Relaxed structures from a DFT study of interstitial H near the interface of Si3N4 on Si(001)

They can include metastable forms and reference structures, such as a clean host or a free molecule. Learned potentials proposed many of the starting structures, and made any amorphous part.

A periodic cell (H19N72Si163, net moment 1 μB), relaxed in r2SCAN:
254
Lattice="11.5491 0 0 0 11.5491 0 0.5542 0.4135 28.1478" pbc="T T T"
N 6.857 3.547 0.013
Si 6.562 8.961 0.038
N 11.402 5.04 0.086
N 6.559 10.649 0.12
H 0.108 6.005 0.263
N 4.033 3.951 0.46
N 4.158 0.234 0.57
Si 9.715 0.471 0.793
Si 9.922 4.573 0.973
Si 9.716 8.481 0.97
Si 2.478 3.473 1.139
Si 5.638 3.816 1.2
Si 2.55 11.532 1.235
Si 2.811 7.739 1.321
Si 5.648 11.428 1.407
Si 5.206 7.847 1.537
Si 9.968 2.387 2.208
Si 2.123 5.678 2.339
Si 9.767 6.404 2.372
Si 5.883 5.823 2.499
Si 9.628 10.221 2.479
Si 5.992 1.942 2.555
Si 2.162 9.651 2.573
Si 2.267 1.822 2.7
Si 5.714 9.69 2.922
Si 8.027 2.196 3.701
Si 0.182 6.071 3.696
Si 0.2 2.17 3.78
Si 7.868 6.071 3.764
Si 0.096 9.902 3.761
Si 3.966 5.79 3.881
Si 7.819 9.87 3.946
Si 4.155 1.961 4.035
Si 3.839 9.752 4.215
Si 0.181 4.128 5.11
Si 7.925 4.102 5.111
Si 0.164 7.944 5.135
Si 0.16 0.246 5.182
Si 7.869 0.31 5.192
Si 7.845 7.906 5.235
Si 4.047 3.947 5.296
Si 3.949 7.715 5.313
Si 4.018 0.155 5.465
Si 9.823 4.086 6.516
Si 9.805 7.877 6.541
Si 9.778 0.233 6.556
Si 6.019 4.045 6.559
Si 2.064 4.052 6.561
Si 5.927 7.849 6.601
Si 2.017 7.857 6.604
Si 2.029 0.246 6.652
Si 6.009 0.201 6.681
Si 9.803 2.176 7.913
Si 9.802 5.977 7.94
Si 2.118 9.809 7.91
Si 9.739 9.827 7.872
Si 2.038 2.174 7.984
Si 5.973 2.159 7.979
Si 5.966 5.941 7.962
Si 2.063 5.952 7.963
Si 5.966 9.765 7.975
Si 11.7 10.073 9.095
Si 4.005 2.164 9.296
Si 7.904 2.16 9.317
Si 11.681 2.194 9.344
Si 7.883 5.95 9.32
Si 11.711 5.896 9.324
Si 4.011 5.957 9.296
Si 7.88 9.747 9.344
Si 4.016 9.779 9.316
H 11.674 8.864 10.16
Si 4.017 0.192 10.595
Si 7.886 0.19 10.602
Si 11.713 0.257 10.627
Si 3.997 4.069 10.693
Si 7.877 4.067 10.725
Si 4.016 7.842 10.708
Si 7.876 7.818 10.746
Si 11.71 4.067 10.758
Si 11.742 7.453 11.035
Si 5.948 0.219 11.927
Si 2.105 0.19 11.954
Si 9.794 11.656 11.961
Si 2.11 4.072 12.109
Si 5.912 4.082 12.055
Si 9.79 4.064 12.105
Si 5.921 7.821 12.112
Si 9.747 7.726 12.189
Si 2.177 7.777 12.206
Si 9.803 2.042 13.269
Si 5.88 2.12 13.32
Si 2.07 9.845 13.339
Si 5.976 9.865 13.283
Si 2.146 2.087 13.357
Si 9.801 9.746 13.358
Si 5.879 5.902 13.58
Si 2.166 5.89 13.656
Si 9.774 5.874 13.651
Si 7.851 2.004 14.535
Si 11.726 2.012 14.597
Si 4.047 10.012 14.583
Si 7.864 9.726 14.682
Si 11.707 9.767 14.725
Si 4.025 2.183 14.801
Si 7.79 5.816 14.964
Si 11.763 5.91 15.008
Si 4.041 5.897 15.162
Si 7.849 11.704 15.932
Si 4.125 8.209 15.986
Si 11.641 11.716 16.028
Si 4.015 0.271 16.137
Si 7.859 3.715 16.094
Si 11.72 3.776 16.106
Si 7.77 7.856 16.159
Si 11.841 7.967 16.259
Si 4.007 3.786 16.595
H 9.611 9.781 17.137
Si 9.682 0.669 17.291
Si 9.798 3.14 17.288
Si 9.741 8.293 17.315
Si 2.361 8.676 17.405
Si 6.03 11.686 17.401
Si 1.992 11.781 17.407
Si 5.911 8.523 17.478
Si 6.173 3.192 17.655
Si 1.814 3.3 17.739
N 6.072 10.122 18.199
N 2.11 10.242 18.268
N 6.288 1.531 18.469
N 1.628 1.633 18.489
N 2.774 7.431 18.558
H 6.379 6.645 18.796
N 5.664 7.367 18.752
N 9.812 3.99 18.875
N 6.656 4.324 18.945
N 1.345 4.522 18.942
H 11.586 7.176 18.91
H 6.804 10.086 18.919
N 4.025 5.096 19.439
Si 4.184 6.829 19.414
N 11.13 9.887 19.45
Si 9.926 11.152 19.409
Si 1.357 7.329 19.55
Si 9.821 8.71 19.619
Si 8.233 4.061 19.672
Si 11.338 4.245 19.758
Si 1.244 10.145 19.8
Si 0.783 1.363 20.056
N 8.745 10.074 20.126
N 10.669 0.866 20.236
Si 6.426 1.677 20.224
Si 5.378 4.296 20.189
Si 2.478 4.89 20.267
H 10.049 1.649 20.412
N 7.833 2.614 20.618
N 1.634 8.729 20.559
N 5.113 2.7 20.7
N 0.509 2.922 20.659
N 1.752 6.328 20.826
N 1.592 11.531 20.815
H 4.009 10.252 20.873
N 9.298 7.758 20.989
H 6.129 8.657 21.046
N 8.399 5.046 21.084
N 4.163 7.171 21.189
N 10.958 5.067 21.267
N 5.999 0.558 21.511
Si 2.585 7.723 21.537
H 6.527 5.79 21.602
Si 8.351 9.213 21.603
N 5.79 5.098 21.666
Si 9.601 6.148 21.681
N 6.625 9.214 21.741
N 3.1 4.37 21.814
N 3.993 10.393 21.885
Si 11.255 3.487 22.044
Si 8.305 3.588 21.994
Si 4.89 1.794 22.156
Si 4.294 5.702 22.212
Si 2.659 11.471 22.233
Si 5.705 10.569 22.295
N 3.176 1.573 22.364
N 9.79 2.778 22.383
H 11.6 8.77 22.49
Si 2.511 3.105 22.836
H 11.031 11.571 22.798
N 11.313 7.976 23.051
N 2.418 8.08 23.122
N 0.826 3.041 23.217
N 8.969 9.54 23.232
N 9.296 6.417 23.416
N 7.996 3.809 23.707
N 5.446 2.037 23.814
Si 9.823 8.085 23.83
N 2.104 10.839 23.81
N 10.898 11.525 23.808
N 8.227 0.945 23.853
Si 9.11 2.415 23.903
N 4.223 5.949 23.915
Si 1.108 7.432 23.936
N 6.057 10.824 24.003
N 1.36 5.789 24.084
H 4.443 7.925 24.243
Si 9.234 11.083 24.175
Si 2.674 9.248 24.323
Si 6.592 0.884 24.44
N 3.085 3.53 24.375
H 0.597 5.273 24.513
Si 8.395 5.328 24.475
Si 2.828 5.205 24.741
N 4.308 8.825 24.696
Si 11.987 2.745 24.839
Si 0.805 11.542 24.773
N 7.047 6.305 24.882
Si 5.499 5.643 25.016
N 10.28 2.511 25.074
Si 4.472 2.8 25.067
N 1.41 8.433 25.332
Si 5.563 9.773 25.288
N 1.298 1.488 25.531
N 10.101 8.399 25.555
N 5.241 4.144 25.79
N 11.948 4.088 25.898
N 8.816 10.842 25.853
N 9.119 4.892 26.007
N 11.894 10.717 26.146
N 6.581 1.013 26.184
Si 10.308 3.728 26.248
N 3.929 1.735 26.312
N 6.987 8.847 26.279
Si 11.668 9.039 26.264
Si 6.772 7.082 26.439
Si 8.824 9.23 26.352
N 2.813 5.347 26.48
N 4.754 10.583 26.523
N 5.196 6.526 26.565
Si 2.31 1.724 26.936
Si 8.007 0.397 27.027
Si 5.041 0.639 26.997
H 4.039 10.044 26.993
Si 4.441 5.073 27.065
Si 1.417 4.584 27.153
H 10.262 3.268 27.633
Si 8.587 5.095 27.674
N 7.796 6.595 27.684
Si 12.001 11.084 27.823
N 9.038 1.34 27.894
N 2.058 3.19 27.932
H 2.981 8.339 28.039
N 11.606 9.255 28.031
N 2.04 11.892 27.993
H 7.745 2.992 28.104
H 8.388 7.325 28.069
N 8.844 9.011 28.063

A periodic cell (H19N72Si163, charge +1), relaxed in r2SCAN:
254
Lattice="11.5491 0 0 0 11.5491 0 0.5542 0.4135 28.1478" pbc="T T T"
N 6.86 3.529 0.026
Si 6.561 8.95 0.028
N 11.406 5.028 0.091
N 6.562 10.638 0.122
H 0.095 6.001 0.245
N 4.031 3.932 0.459
N 4.157 0.225 0.569
Si 9.716 0.463 0.785
Si 9.923 4.561 0.968
Si 9.716 8.472 0.962
Si 2.475 3.456 1.135
Si 5.633 3.795 1.2
Si 2.549 11.518 1.228
Si 2.808 7.721 1.314
Si 5.645 11.413 1.403
Si 5.205 7.834 1.529
Si 9.967 2.373 2.206
Si 2.119 5.66 2.331
Si 9.767 6.393 2.366
Si 5.87 5.804 2.487
Si 9.626 10.211 2.473
Si 5.985 1.918 2.565
Si 2.161 9.634 2.563
Si 2.264 1.804 2.698
Si 5.704 9.675 2.918
Si 8.029 2.176 3.702
Si 7.859 6.034 3.739
Si 0.181 6.054 3.691
Si 0.094 9.884 3.749
Si 0.199 2.154 3.78
Si 3.958 5.769 3.876
Si 7.814 9.849 3.933
Si 4.141 1.934 4.047
Si 3.831 9.733 4.212
Si 0.183 4.111 5.106
Si 7.925 4.082 5.111
Si 0.165 7.932 5.124
Si 0.171 0.22 5.176
Si 7.859 0.283 5.191
Si 7.806 7.87 5.195
Si 4.045 3.929 5.293
Si 3.934 7.697 5.307
Si 3.995 0.123 5.482
Si 9.79 0.241 6.545
Si 9.829 4.067 6.511
Si 9.771 7.801 6.481
Si 2.064 4.033 6.557
Si 6.017 4.033 6.554
Si 2.009 7.832 6.612
Si 5.912 7.829 6.592
Si 2.007 0.218 6.687
Si 5.999 0.196 6.677
Si 9.488 9.773 7.72
Si 9.805 2.167 7.927
Si 9.807 5.951 7.947
Si 2.133 9.769 7.947
Si 2.047 2.162 7.987
Si 5.973 2.153 7.978
Si 2.063 5.926 7.963
Si 5.965 5.929 7.957
Si 5.95 9.757 7.953
H 10.756 9.576 8.668
Si 4.012 2.161 9.3
Si 7.902 2.159 9.318
Si 11.695 2.165 9.342
Si 7.881 5.943 9.313
Si 11.721 5.933 9.335
Si 4.014 5.954 9.292
Si 4.042 9.776 9.328
Si 7.818 9.74 9.369
Si 0.491 9.746 9.592
Si 4.029 0.195 10.603
Si 7.895 0.198 10.607
Si 11.733 0.235 10.686
Si 4.003 4.072 10.691
Si 7.881 4.069 10.725
Si 4.036 7.838 10.71
Si 7.885 7.804 10.746
Si 11.717 4.066 10.753
Si 0.227 7.755 10.828
Si 5.958 0.226 11.936
Si 2.137 0.214 11.995
Si 9.792 11.665 11.984
Si 2.119 4.081 12.107
Si 5.917 4.087 12.054
Si 9.798 4.073 12.098
Si 5.935 7.827 12.116
Si 9.803 7.787 12.129
Si 2.173 7.811 12.177
Si 5.889 2.13 13.324
Si 9.81 2.061 13.274
Si 5.986 9.871 13.287
Si 2.159 2.114 13.38
Si 9.804 9.758 13.375
Si 2.088 9.853 13.355
Si 2.163 5.911 13.639
Si 5.891 5.91 13.575
Si 9.81 5.914 13.607
Si 7.86 2.019 14.537
Si 11.732 2.021 14.602
Si 4.062 10.022 14.591
Si 7.867 9.736 14.691
Si 11.717 9.778 14.73
Si 4.04 2.198 14.81
Si 7.82 5.844 14.933
Si 11.771 5.924 15.002
Si 4.046 5.919 15.144
Si 7.858 11.719 15.931
Si 4.133 8.22 15.989
Si 11.648 11.727 16.032
Si 4.023 0.281 16.14
Si 7.877 3.74 16.084
Si 11.726 3.789 16.105
Si 7.779 7.864 16.158
Si 11.847 7.977 16.259
Si 4.011 3.805 16.596
H 9.619 9.787 17.128
Si 9.688 0.679 17.295
Si 9.806 3.152 17.29
Si 9.748 8.301 17.317
Si 2.368 8.682 17.408
Si 6.04 11.699 17.399
Si 1.999 11.788 17.41
Si 5.918 8.53 17.481
Si 6.185 3.215 17.652
Si 1.818 3.308 17.741
N 6.088 10.132 18.191
N 2.115 10.248 18.265
N 6.295 1.55 18.458
N 1.635 1.641 18.486
N 2.778 7.433 18.553
H 6.394 6.668 18.821
N 5.666 7.374 18.75
N 9.817 3.999 18.873
N 6.663 4.337 18.945
N 1.348 4.528 18.94
H 11.592 7.178 18.904
H 6.815 10.097 18.917
N 4.029 5.098 19.436
Si 4.188 6.832 19.415
N 11.135 9.891 19.445
Si 9.931 11.156 19.413
Si 1.361 7.331 19.547
Si 9.826 8.715 19.622
Si 8.239 4.068 19.673
Si 11.343 4.251 19.76
Si 1.248 10.149 19.8
Si 0.789 1.368 20.057
N 8.751 10.078 20.127
N 10.675 0.873 20.232
Si 6.431 1.684 20.22
Si 5.382 4.301 20.19
Si 2.482 4.892 20.267
H 10.054 1.654 20.414
N 7.839 2.619 20.613
N 1.639 8.731 20.554
N 5.118 2.703 20.696
N 0.515 2.928 20.657
N 1.756 6.331 20.823
N 1.597 11.535 20.812
H 4.01 10.253 20.87
N 9.302 7.759 20.988
H 6.13 8.653 21.048
N 8.403 5.049 21.086
N 4.167 7.172 21.188
N 10.962 5.069 21.269
N 6.003 0.559 21.504
Si 2.589 7.725 21.535
H 6.53 5.794 21.606
Si 8.353 9.213 21.604
N 5.793 5.102 21.667
Si 9.606 6.15 21.683
N 6.627 9.214 21.738
N 3.104 4.372 21.813
N 3.996 10.393 21.883
Si 11.258 3.488 22.044
Si 8.308 3.589 21.994
Si 4.894 1.794 22.152
Si 4.297 5.702 22.214
Si 2.663 11.472 22.232
Si 5.708 10.569 22.29
N 3.18 1.574 22.36
N 9.793 2.777 22.381
H 11.601 8.769 22.491
Si 2.513 3.104 22.834
H 11.031 11.569 22.797
N 11.314 7.972 23.048
N 2.42 8.078 23.119
N 0.829 3.037 23.215
N 8.971 9.537 23.233
N 9.297 6.414 23.418
N 7.998 3.806 23.706
N 5.448 2.033 23.812
Si 9.825 8.081 23.829
N 2.107 10.837 23.808
N 10.899 11.522 23.807
N 8.229 0.941 23.853
Si 9.111 2.411 23.901
N 4.225 5.946 23.917
Si 1.111 7.428 23.932
N 6.058 10.821 24
N 1.362 5.785 24.084
H 4.444 7.921 24.24
Si 9.235 11.079 24.174
Si 2.676 9.245 24.32
Si 6.594 0.88 24.438
N 3.087 3.526 24.374
H 0.598 5.269 24.509
Si 8.396 5.324 24.475
Si 2.829 5.201 24.74
N 4.309 8.82 24.695
Si 11.988 2.74 24.836
Si 0.805 11.537 24.769
N 7.048 6.3 24.885
Si 5.501 5.637 25.017
N 10.281 2.506 25.073
Si 4.473 2.795 25.064
N 1.412 8.428 25.33
Si 5.563 9.769 25.283
N 1.296 1.483 25.53
N 10.104 8.392 25.555
N 5.244 4.136 25.791
N 11.948 4.084 25.896
N 8.818 10.837 25.854
N 9.116 4.884 26.011
N 11.893 10.711 26.143
N 6.581 1.006 26.184
Si 10.309 3.722 26.246
N 3.929 1.73 26.311
N 6.989 8.839 26.282
Si 11.669 9.032 26.259
Si 8.827 9.224 26.35
Si 6.772 7.073 26.442
N 2.815 5.337 26.482
N 4.758 10.575 26.524
N 5.197 6.517 26.57
Si 2.309 1.716 26.932
Si 5.04 0.633 26.993
H 4.034 10.039 26.983
Si 8.006 11.938 27.024
Si 4.442 5.061 27.064
Si 1.417 4.575 27.151
H 10.269 3.264 27.634
Si 8.582 5.083 27.675
N 7.79 6.582 27.693
Si 12.002 11.074 27.817
N 9.034 1.334 27.897
N 2.053 3.179 27.934
H 2.976 8.319 28.033
N 11.608 9.248 28.029
N 2.039 11.883 27.991
H 7.753 2.974 28.112
H 8.39 7.311 28.069
N 8.845 9 28.061

A periodic cell (H19N72Si163, net moment 1 μB), relaxed in r2SCAN:
254
Lattice="11.5491 0 0 0 11.5491 0 0.5542 0.4135 28.1478" pbc="T T T"
N 6.848 3.537 0.019
Si 6.558 8.955 0.038
N 11.396 5.035 0.083
N 6.554 10.643 0.121
H 0.1 6 0.26
N 4.021 3.939 0.454
N 4.15 0.225 0.568
Si 9.71 0.467 0.792
Si 9.919 4.564 0.972
Si 9.713 8.475 0.968
Si 2.467 3.466 1.139
Si 5.621 3.803 1.199
Si 2.543 11.525 1.234
Si 2.802 7.731 1.32
Si 5.638 11.419 1.408
Si 5.197 7.838 1.533
Si 9.96 2.381 2.209
Si 2.114 5.67 2.338
Si 9.761 6.396 2.369
Si 5.864 5.806 2.486
Si 9.621 10.215 2.477
Si 5.971 1.931 2.562
Si 2.155 9.643 2.572
Si 2.257 1.813 2.7
Si 5.703 9.68 2.921
Si 8.012 2.192 3.691
Si 7.847 6.043 3.737
Si 0.175 6.062 3.697
Si 0.191 2.157 3.784
Si 0.089 9.891 3.761
Si 3.955 5.777 3.881
Si 7.811 9.858 3.94
Si 4.133 1.938 4.052
Si 3.83 9.738 4.218
Si 0.178 4.116 5.111
Si 7.921 4.09 5.109
Si 0.158 7.935 5.137
Si 0.156 0.23 5.187
Si 7.851 0.306 5.178
Si 7.81 7.873 5.198
Si 4.041 3.934 5.298
Si 3.932 7.704 5.318
Si 3.987 0.128 5.492
Si 9.759 0.242 6.532
Si 9.824 4.072 6.516
Si 9.761 7.819 6.486
Si 2.06 4.036 6.564
Si 6.016 4.038 6.557
Si 2.003 7.843 6.62
Si 5.917 7.842 6.596
Si 1.996 0.209 6.695
Si 6 0.196 6.677
Si 9.459 9.79 7.688
Si 9.808 2.162 7.92
Si 9.812 5.963 7.943
Si 2.046 2.159 7.99
Si 5.975 2.154 7.977
Si 2.06 5.932 7.968
Si 5.966 5.937 7.958
Si 2.125 9.769 7.97
Si 5.957 9.764 7.966
H 10.759 9.71 8.662
Si 4.014 2.16 9.302
Si 7.908 2.159 9.317
Si 11.694 2.152 9.35
Si 11.72 5.936 9.344
Si 4.016 5.959 9.295
Si 7.887 5.952 9.313
Si 4.038 9.78 9.318
Si 7.829 9.747 9.352
Si 0.519 9.735 9.632
Si 4.032 0.193 10.605
Si 7.908 0.195 10.604
Si 0.214 0.223 10.698
Si 4.008 4.074 10.691
Si 7.889 4.072 10.72
Si 4.035 7.847 10.709
Si 7.894 7.819 10.742
Si 11.727 4.061 10.752
Si 0.24 7.759 10.833
Si 5.968 0.229 11.93
Si 2.149 0.227 12.007
Si 9.809 11.67 11.977
Si 2.126 4.083 12.112
Si 5.925 4.089 12.052
Si 9.807 4.074 12.097
Si 5.94 7.829 12.108
Si 9.812 7.786 12.123
Si 2.174 7.808 12.178
Si 5.899 2.131 13.323
Si 9.822 2.061 13.274
Si 2.097 9.855 13.35
Si 5.993 9.873 13.283
Si 2.179 2.122 13.391
Si 9.813 9.76 13.367
Si 2.18 5.915 13.644
Si 5.899 5.914 13.573
Si 9.821 5.918 13.605
Si 7.871 2.022 14.537
Si 11.744 2.028 14.603
Si 4.069 10.023 14.59
Si 7.877 9.739 14.685
Si 11.727 9.782 14.726
Si 4.056 2.206 14.818
Si 7.829 5.846 14.93
Si 11.783 5.926 15.002
Si 4.058 5.918 15.15
Si 7.864 11.721 15.93
Si 4.142 8.221 15.991
Si 11.656 11.729 16.03
Si 4.032 0.284 16.14
Si 7.883 3.743 16.084
Si 11.733 3.793 16.107
Si 7.785 7.867 16.156
Si 11.856 7.981 16.256
Si 4.025 3.81 16.6
H 9.626 9.792 17.139
Si 9.696 0.682 17.292
Si 9.812 3.155 17.289
Si 9.755 8.303 17.314
Si 2.374 8.685 17.405
Si 6.046 11.701 17.398
Si 2.006 11.791 17.409
Si 5.926 8.533 17.481
Si 6.19 3.219 17.651
Si 1.826 3.312 17.74
N 6.095 10.135 18.195
N 2.122 10.251 18.268
N 1.641 1.644 18.49
N 6.302 1.551 18.461
N 2.786 7.439 18.558
H 6.399 6.668 18.821
N 5.676 7.381 18.759
N 9.821 4.003 18.877
N 6.668 4.341 18.949
N 1.354 4.531 18.944
H 11.598 7.183 18.906
H 6.832 10.101 18.912
N 4.035 5.106 19.441
Si 4.195 6.839 19.417
N 11.139 9.893 19.449
Si 9.936 11.158 19.408
Si 1.368 7.336 19.547
Si 9.831 8.716 19.619
Si 8.243 4.071 19.674
Si 11.347 4.255 19.761
Si 1.253 10.152 19.799
Si 0.792 1.371 20.055
N 8.755 10.08 20.126
N 10.678 0.873 20.235
Si 6.434 1.688 20.219
Si 5.387 4.306 20.19
Si 2.487 4.898 20.267
H 10.057 1.656 20.407
N 7.84 2.623 20.616
N 1.643 8.736 20.557
N 5.12 2.708 20.698
N 0.515 2.93 20.658
N 1.759 6.335 20.824
N 1.599 11.538 20.814
H 4.011 10.257 20.871
N 9.305 7.763 20.989
H 6.138 8.668 21.035
N 8.406 5.053 21.088
N 4.17 7.177 21.193
N 10.965 5.072 21.271
N 6.004 0.564 21.505
Si 2.591 7.729 21.537
H 6.532 5.797 21.61
Si 8.357 9.218 21.602
N 5.796 5.104 21.671
Si 9.608 6.154 21.685
N 6.631 9.22 21.736
N 3.105 4.375 21.814
N 3.998 10.398 21.884
Si 11.258 3.49 22.044
Si 8.309 3.593 21.995
Si 4.896 1.798 22.153
Si 4.298 5.706 22.214
Si 2.663 11.475 22.232
Si 5.711 10.574 22.29
N 3.181 1.577 22.36
N 9.794 2.782 22.383
H 11.6 8.772 22.491
Si 2.514 3.108 22.834
H 11.029 11.574 22.797
N 11.313 7.976 23.05
N 2.418 8.083 23.122
N 0.829 3.04 23.215
N 8.971 9.541 23.233
N 9.297 6.418 23.42
N 7.997 3.809 23.707
N 5.447 2.037 23.813
Si 9.824 8.086 23.832
N 2.107 10.841 23.809
N 10.898 11.525 23.808
N 8.228 0.945 23.854
Si 9.111 2.415 23.903
N 4.223 5.949 23.917
Si 1.11 7.433 23.934
N 6.059 10.824 24
N 1.361 5.789 24.081
H 4.443 7.925 24.238
Si 9.234 11.082 24.177
Si 2.675 9.25 24.323
Si 6.593 0.884 24.44
N 3.086 3.53 24.373
H 0.598 5.274 24.511
Si 8.395 5.327 24.478
Si 2.827 5.205 24.739
N 4.309 8.823 24.693
Si 11.986 2.745 24.837
Si 0.805 11.541 24.771
N 7.046 6.303 24.884
Si 5.499 5.641 25.017
N 10.28 2.509 25.073
Si 4.471 2.798 25.066
N 1.41 8.434 25.331
Si 5.564 9.772 25.285
N 1.296 1.488 25.53
N 10.101 8.398 25.556
N 5.24 4.141 25.79
N 11.946 4.09 25.893
N 8.814 10.84 25.854
N 9.114 4.885 26.011
N 11.891 10.716 26.144
N 6.578 1.01 26.184
Si 10.308 3.724 26.248
N 3.926 1.734 26.311
N 6.986 8.843 26.279
Si 11.667 9.038 26.263
Si 6.77 7.079 26.442
Si 8.822 9.228 26.353
N 2.81 5.344 26.479
N 4.751 10.581 26.518
N 5.194 6.522 26.567
Si 2.306 1.721 26.935
Si 5.037 0.636 26.996
H 4.041 10.038 26.991
Si 8.002 11.942 27.028
Si 4.436 5.068 27.064
Si 1.413 4.581 27.15
H 10.271 3.262 27.633
Si 8.579 5.085 27.679
N 7.791 6.588 27.688
Si 11.996 11.082 27.821
N 9.032 1.337 27.895
N 2.049 3.186 27.93
H 2.97 8.33 28.039
N 11.602 9.253 28.029
N 2.035 11.888 27.991
H 7.739 2.982 28.109
H 8.386 7.316 28.072
N 8.84 9.006 28.063
